Relaxed surfaces of PdAsSe (Pca21)

Miller indices refer to the conventional cell with roughly a = 6.1 Å, b = 6.1 Å, c = 6.1 Å. A slab's termination, or an adsorbate's site, needn't be the most stable one. Unless it was free, the lattice is the bulk crystal's, which may come from another functional.

A (001) slab (8 As, 8 Pd and 8 Se atoms), relaxed in RPBE with the first 16 atoms held:
24
Lattice="6.2346 0 0 0 6.2651 0 0 0 25.0127" pbc="T T F"
As 1.059 0.743 5.885
As 4.176 5.522 5.885
Pd 3.323 1.464 6.706
Pd 0.205 4.801 6.706
Se 5.768 2.235 7.121
Se 2.651 4.03 7.121
As 2.394 0.812 8.996
As 5.511 5.453 8.996
Pd 0.04 1.509 9.735
Pd 3.157 4.756 9.735
Se 3.812 2.257 10.411
Se 0.695 4.008 10.411
As 0.723 0.812 12.102
As 3.841 5.453 12.102
Pd 3.078 1.509 12.841
Pd 6.195 4.756 12.841
Se 5.542 2.275 13.469
Se 2.425 3.99 13.469
As 2.591 0.832 15.337
As 5.708 5.434 15.337
Pd 0.229 1.577 15.841
Pd 3.346 4.688 15.841
Se 4.069 2.289 16.632
Se 0.952 3.976 16.632

A (001) slab with C added as an adsorbate (8 As, 1 C, 8 Pd and 8 Se atoms), relaxed in RPBE with the first 16 atoms held:
25
Lattice="6.2346 0 0 0 6.2651 0 0 0 25.0127" pbc="T T F"
Se 4.078 2.289 5.857
Se 0.96 3.976 5.857
Pd 0.243 1.572 6.643
Pd 3.36 4.693 6.643
As 2.603 0.834 7.161
As 5.721 5.431 7.161
Se 5.54 2.257 8.996
Se 2.423 4.008 8.996
Pd 3.078 1.509 9.672
Pd 6.195 4.756 9.672
As 0.723 0.812 10.411
As 3.841 5.453 10.411
Se 3.812 2.257 12.102
Se 0.695 4.008 12.102
Pd 0.04 1.509 12.778
Pd 3.157 4.756 12.778
As 2.383 0.793 13.51
As 5.492 5.452 13.537
Se 5.708 2.194 15.301
Se 2.462 3.855 15.25
Pd 3.393 1.395 15.79
Pd 0.055 4.641 15.763
C 2.93 5.236 16.505
As 1.466 0.146 16.922
As 4.61 5.837 17.093

A (001) slab with C added as an adsorbate (8 As, 1 C, 8 Pd and 8 Se atoms), relaxed in RPBE with the first 16 atoms held:
25
Lattice="6.2346 0 0 0 6.2651 0 0 0 25.0127" pbc="T T F"
As 1.059 0.743 5.885
As 4.176 5.522 5.885
Pd 3.323 1.464 6.706
Pd 0.205 4.801 6.706
Se 5.768 2.235 7.121
Se 2.651 4.03 7.121
As 2.394 0.812 8.996
As 5.511 5.453 8.996
Pd 0.04 1.509 9.735
Pd 3.157 4.756 9.735
Se 3.812 2.257 10.411
Se 0.695 4.008 10.411
As 0.723 0.812 12.102
As 3.841 5.453 12.102
Pd 3.078 1.509 12.841
Pd 6.195 4.756 12.841
Se 5.465 2.219 13.509
Se 2.41 3.988 13.48
As 5.628 5.64 15.222
As 2.622 0.89 15.278
C 5.783 1.484 15.343
Pd 3.318 4.842 15.881
Pd 1.094 2.566 16.101
Se 4.336 2.197 16.509
Se 0.931 4.926 16.997
